Relaxed structures: Mg2SnPCl3

In Mg2SnPCl3, one Sn atom in 4 was replaced by Al or Sb. All runs used one cell of 28 atoms, in which the atoms and the lattice relaxed.

Mg2SnPCl3 (P4/mmm), relaxed in PBE (VASP):
{"group": "P4/mmm", "cell": {"a": 5.446, "c": 5.599}, "sites": [["Cl", "1a", 0, 0, 0], ["Cl", "2e", 0, 0.5, 0.5], ["Mg", "2f", 0, 0.5, 0], ["P", "1c", 0.5, 0.5, 0], ["Sn", "1d", 0.5, 0.5, 0.5]]}

Al substituting for Sn in Mg2SnPCl3 (P4/mmm), 1 in 4, relaxed in PBE (VASP):
{"group": "I4/mmm", "cell": {"a": 10.833, "c": 10.891}, "sites": [["Al", "2b", 0, 0, 0.5], ["Cl", "8f", 0.25, 0.25, 0.25], ["Cl", "8i", 0, 0.2503, 0], ["Cl", "8j", 0, 0.2364, 0.5], ["Mg", "16n", 0, 0.2475, 0.2552], ["P", "4d", 0, 0.5, 0.25], ["P", "4e", 0, 0, 0.2679], ["Sn", "2a", 0, 0, 0], ["Sn", "4c", 0, 0.5, 0]]}

Sb substituting for Sn in Mg2SnPCl3 (P4/mmm), 1 in 4, relaxed in PBE (VASP):
{"group": "I4/mmm", "cell": {"a": 10.912, "c": 11.099}, "sites": [["Cl", "8f", 0.25, 0.25, 0.25], ["Cl", "8i", 0, 0.2502, 0], ["Cl", "8j", 0, 0.2517, 0.5], ["Mg", "16n", 0, 0.2504, 0.2507], ["P", "4d", 0, 0.5, 0.25], ["P", "4e", 0, 0, 0.2518], ["Sb", "2b", 0, 0, 0.5], ["Sn", "2a", 0, 0, 0], ["Sn", "4c", 0, 0.5, 0]]}
